Relaxed structures: MoO3 on PtSe2

In the stack, the two sheets are strained by up to about 3% to share a cell.

The stack (Mo20O60Pt12Se24), relaxed in r2SCAN+rVV10:
116
Lattice="7.3565 0 0 0 19.2571 0 0 0 25.9356" pbc="T T F"
Se 3.675 2.129 7
Se 7.353 2.129 7
Se 1.843 5.337 6.987
Se 5.521 5.337 6.987
Se 3.677 8.553 6.992
Se 7.355 8.553 6.992
Se 1.84 11.764 7.004
Se 5.518 11.764 7.004
Se 3.677 14.97 7.012
Se 7.355 14.97 7.012
Se 1.842 18.176 7.01
Se 5.52 18.176 7.01
Pt 0.001 0.002 8.335
Pt 3.679 0.002 8.335
Pt 1.837 3.212 8.324
Pt 5.515 3.212 8.324
Pt 0.003 6.417 8.311
Pt 3.682 6.417 8.311
Pt 1.838 9.629 8.324
Pt 5.516 9.629 8.324
Pt 0 12.837 8.335
Pt 3.679 12.837 8.335
Pt 1.839 16.047 8.341
Pt 5.517 16.047 8.341
Se 3.67 4.292 9.648
Se 7.349 4.292 9.648
Se 1.849 7.492 9.634
Se 5.528 7.492 9.634
Se 1.844 1.091 9.655
Se 5.522 1.091 9.655
Se 3.672 10.7 9.658
Se 7.35 10.7 9.658
Se 1.843 13.912 9.665
Se 5.521 13.912 9.665
Se 3.676 17.128 9.669
Se 7.354 17.128 9.669
O 1.216 0.026 12.649
O 4.895 0.026 12.649
O 1.248 3.887 12.649
O 4.926 3.887 12.649
O 1.24 11.601 12.646
O 4.918 11.601 12.646
O 1.228 15.453 12.645
O 4.906 15.453 12.645
O 1.205 7.758 12.665
O 4.883 7.758 12.665
Mo 1.233 3.766 14.321
Mo 4.911 3.766 14.321
Mo 1.226 7.62 14.334
Mo 4.904 7.62 14.334
Mo 1.231 11.473 14.318
Mo 4.909 11.473 14.318
Mo 1.229 15.324 14.317
Mo 4.907 15.324 14.317
Mo 1.227 19.171 14.322
Mo 4.905 19.171 14.322
O 1.229 2.014 14.559
O 4.908 2.014 14.559
O 1.23 5.866 14.56
O 4.908 5.866 14.56
O 1.23 9.722 14.562
O 4.908 9.722 14.562
O 1.229 13.572 14.556
O 4.908 13.572 14.556
O 1.23 17.42 14.565
O 4.909 17.42 14.565
O 3.067 0.164 14.86
O 6.745 0.164 14.86
O 3.071 4.015 14.86
O 6.749 4.015 14.86
O 3.066 7.868 14.869
O 6.745 7.868 14.869
O 3.07 11.72 14.858
O 6.748 11.72 14.858
O 3.068 15.57 14.858
O 6.747 15.57 14.858
O 1.229 0.169 16.724
O 4.908 0.169 16.724
O 1.23 4.02 16.723
O 4.909 4.02 16.723
O 1.229 7.872 16.725
O 4.907 7.872 16.725
O 1.23 11.723 16.722
O 4.908 11.723 16.722
O 1.23 15.574 16.723
O 4.908 15.574 16.723
O 3.069 2.175 17.024
O 6.747 2.175 17.024
O 3.069 6.026 17.024
O 6.747 6.026 17.024
O 3.068 9.877 17.025
O 6.747 9.877 17.025
O 3.069 13.729 17.023
O 6.747 13.729 17.023
O 3.069 17.581 17.024
O 6.747 17.581 17.024
Mo 3.069 0.426 17.272
Mo 6.747 0.426 17.272
Mo 3.07 4.277 17.271
Mo 6.748 4.277 17.271
Mo 3.069 8.129 17.273
Mo 6.747 8.129 17.273
Mo 3.069 11.981 17.27
Mo 6.748 11.981 17.27
Mo 3.069 15.832 17.27
Mo 6.747 15.832 17.27
O 3.07 0.301 18.937
O 6.748 0.301 18.937
O 3.07 4.152 18.937
O 6.748 4.152 18.937
O 3.07 8.004 18.939
O 6.748 8.004 18.939
O 3.07 11.855 18.936
O 6.748 11.855 18.936
O 3.07 15.707 18.936
O 6.748 15.707 18.936
